Relaxed structures: P-1 In4Sn3O12(001) on C2/c Y2SiO5(11-1)

2 cells of In4Sn3O12(001) on 1 of Y2SiO5(11-1), with [110] along [1-10]; the film is strained by +0.7% and −1.4% in the plane and +0.4% along its normal. The learned potential PET-MAD placed the film on the substrate, for up to three pairs of terminations. DFT then relaxed up to 6 Å on each side of the interface, with the rest of the substrate held and the rest of the film rigid, and the same atoms of each slab alone.

The strained slab of P-1 In4Sn3O12(001) alone (32 In, 96 O and 24 Sn atoms), relaxed in r2SCAN+rVV10:
152
Lattice="7.9476 0 0 -0.1044 9.5448 0 0 0 38.4" pbc="T T F"
O 6.824 4.524 7.114
O 2.798 9.296 7.114
In 1.422 1 7.692
O 1.507 3.066 7.718
In 5.344 5.773 7.693
O 5.428 7.839 7.719
O 4.968 1.605 8.607
Sn 0.22 4.469 8.573
O 0.942 6.377 8.608
Sn 4.141 9.242 8.572
O 7.815 0.282 8.761
O 3.789 5.055 8.761
In 3.323 3.026 9.07
In 7.244 7.798 9.07
O 2.53 1.104 9.542
O 6.452 5.876 9.542
In 6.516 1.408 10.137
O 7.079 3.434 10.146
O 1.679 4.192 10.12
In 2.49 6.181 10.137
O 3.053 8.207 10.146
O 5.6 8.964 10.12
O 4.385 3.205 10.903
O 0.359 7.978 10.903
Sn 5.676 4.768 11.023
Sn 1.65 9.54 11.023
O 0.47 1.453 11.54
O 4.392 6.225 11.54
In 0.765 3.654 11.884
In 4.686 8.426 11.884
O 3.293 0.478 12.237
O 7.215 5.25 12.237
O 5.881 1.215 12.295
O 1.855 5.987 12.295
Sn 4.205 2.255 12.735
Sn 0.179 7.027 12.735
O 2.456 3.261 13.165
O 5.042 4.059 13.232
O 6.378 8.033 13.165
O 1.016 8.832 13.232
In 7.641 0.882 13.502
In 3.615 5.654 13.502
O 7.896 3.078 13.813
O 3.87 7.85 13.813
O 3.927 1.52 14.639
In 6.585 4.513 14.591
O 7.849 6.292 14.639
In 2.559 9.286 14.591
Sn 1.681 3.13 15.099
Sn 5.603 7.902 15.099
O 6.503 0.314 15.205
O 1.173 1.172 15.249
O 2.477 5.087 15.205
O 5.095 5.944 15.249
O 5.579 3.344 16.197
O 0.249 4.201 16.247
O 1.553 8.117 16.197
O 4.171 8.974 16.247
Sn 5.067 1.388 16.348
Sn 1.041 6.161 16.348
O 2.822 2.997 16.807
O 6.744 7.769 16.807
In 0.167 0.002 16.855
In 4.089 4.774 16.855
O 6.804 1.438 17.628
O 2.778 6.211 17.628
In 7.058 3.635 17.947
In 3.032 8.407 17.947
O 1.709 0.457 18.217
O 5.631 5.229 18.217
O 4.286 1.251 18.281
O 0.26 6.024 18.281
Sn 2.551 2.249 18.724
Sn 6.472 7.021 18.724
O 0.881 3.377 19.108
O 4.802 8.15 19.108
O 3.489 3.995 19.347
O 7.41 8.768 19.347
In 5.989 0.786 19.543
In 1.963 5.558 19.543
O 6.212 2.999 19.87
O 2.186 7.771 19.87
O 2.242 1.444 20.608
O 6.163 6.217 20.608
Sn 5.019 4.442 20.67
Sn 0.993 9.215 20.67
In 0.159 3.074 21.154
In 4.081 7.846 21.154
O 5.041 0.293 21.336
O 7.588 1.046 21.339
O 1.015 5.065 21.336
O 3.562 5.818 21.339
O 3.957 3.424 22.228
O 6.51 4.177 22.227
O -0.069 8.196 22.228
O 2.484 8.949 22.227
In 3.444 1.396 22.413
In 7.366 6.168 22.413
Sn 6.527 0.027 22.896
Sn 2.501 4.799 22.896
O 1.364 3.02 22.959
O 5.285 7.792 22.959
O 5.339 1.473 23.7
O 1.313 6.246 23.7
In 5.563 3.684 24.02
In 1.537 8.457 24.02
O 0.109 0.472 24.221
O 4.03 5.244 24.221
O 2.726 1.094 24.462
O 6.647 5.866 24.462
Sn 1.053 2.218 24.844
Sn 4.974 6.991 24.844
O 7.259 3.211 25.286
O 3.233 7.983 25.286
O 1.897 4.009 25.353
O 5.819 8.781 25.353
In 4.496 0.832 25.623
In 0.47 5.604 25.623
O 4.74 3.017 25.926
O 0.714 7.789 25.926
In 3.435 4.458 26.727
In 7.357 9.231 26.727
O 0.781 1.455 26.773
O 4.702 6.227 26.773
Sn 6.459 3.098 27.18
Sn 2.433 7.87 27.18
O 3.351 0.255 27.303
O 7.272 5.028 27.303
O 5.983 1.138 27.415
O 1.957 5.911 27.415
O 2.386 3.301 28.271
O 6.307 8.074 28.271
O 5.057 4.139 28.36
O 1.031 8.912 28.36
Sn 1.935 1.336 28.528
Sn 5.857 6.108 28.528
O 7.567 2.965 28.908
In 0.889 4.709 28.931
O 3.541 7.737 28.908
In 4.811 9.481 28.931
O 3.648 1.413 29.705
O 7.57 6.186 29.705
In 4.043 3.478 30.095
In 0.016 8.251 30.095
O 0.944 1.15 30.383
O 4.865 5.923 30.383
O 6.397 0.001 30.512
Sn 7.077 1.891 30.544
O 2.371 4.773 30.512
Sn 3.051 6.663 30.544
O 5.691 2.979 31.303
O 1.665 7.751 31.303
